Pb2SnI6 (C2/m)

Pb2SnI6 was derived from Sr2SnI6 (C2/m; itself a constructed crystal) by replacing Sr by Pb.

How was it computed?
Our DFT code relaxed the cell in r2SCAN+rVV10, with our DFT code's soft PAW datasets, plane waves to 500 eV, Gaussian smearing of 0.02 eV. That geometry also served for the hybrid HSE06 (our DFT code).

Computing times, on virtual CPUs of a shared AMD EPYC server
Method | k-points | One run
r2SCAN+rVV10 (our DFT code) | 5×3×5 | 66 s on 2 CPUs
r2SCAN+rVV10 (VASP) | 5×3×5 | not given
MS2 (VASP) | 5×3×5 | not given
mTASK (VASP) | 5×3×5 | not given
HSE06 (our DFT code) | 3×2×3 | 52 s on 2 CPUs
DD-r2SCANH (VASP) | 3×2×3 | not given
One run is the wall time to compute the 9-atom cell from scratch, at fixed geometry with those k-points, plus any analysis of its bands, orbitals and charges, which differs between methods. One run of DD-r2SCANH (VASP) leaves out the run for its permittivity.

Spin-orbit coupling is left out of the properties listed below, though the crystal holds I and Pb. The formation energy's elemental references include the I2 molecule.

Where are the atoms?
The crystal is monoclinic (C2/m). Its primitive cell in JSON:
{"lattice_angstrom": [[-4.5312, 0.0, 0.0], [0.0, -1.3897, 8.7123], [2.2656, 9.6328, -0.3076]], "species": ["Pb", "Pb", "Sn", "I", "I", "I", "I", "I", "I"], "fractional": [[0.3337, 0.6687, 0.6674], [0.6663, 0.3313, 0.3326], [0.0, 0.0, 0.0], [0.1684, 0.071, 0.3368], [0.8316, 0.929, 0.6632], [0.1626, 0.5909, 0.3252], [0.8374, 0.4091, 0.6748], [0.4958, 0.2532, 0.9916], [0.5042, 0.7468, 0.0084]]}

What does the calculation predict?
Property | r2SCAN+rVV10 | HSE06
Band gap (eV) | 2.27 | 2.63
Formation energy (eV/atom) | −0.936 | n/a
Volume per atom (Å³) | 42.04 | n/a

In r2SCAN+rVV10 the gap is nearly direct; the valence edge is mainly I p and Sn s; the conduction edge is mainly Pb p and Sn p. mTASK in the program VASP disagrees on the band gap, giving 3.38 eV. Local-orbital LDA in the program SIESTA disagrees on the volume per atom, giving 38.98 Å³.

What is known of its stability?
At 0 K, r2SCAN+rVV10 finds no imaginary vibration at the zone centre.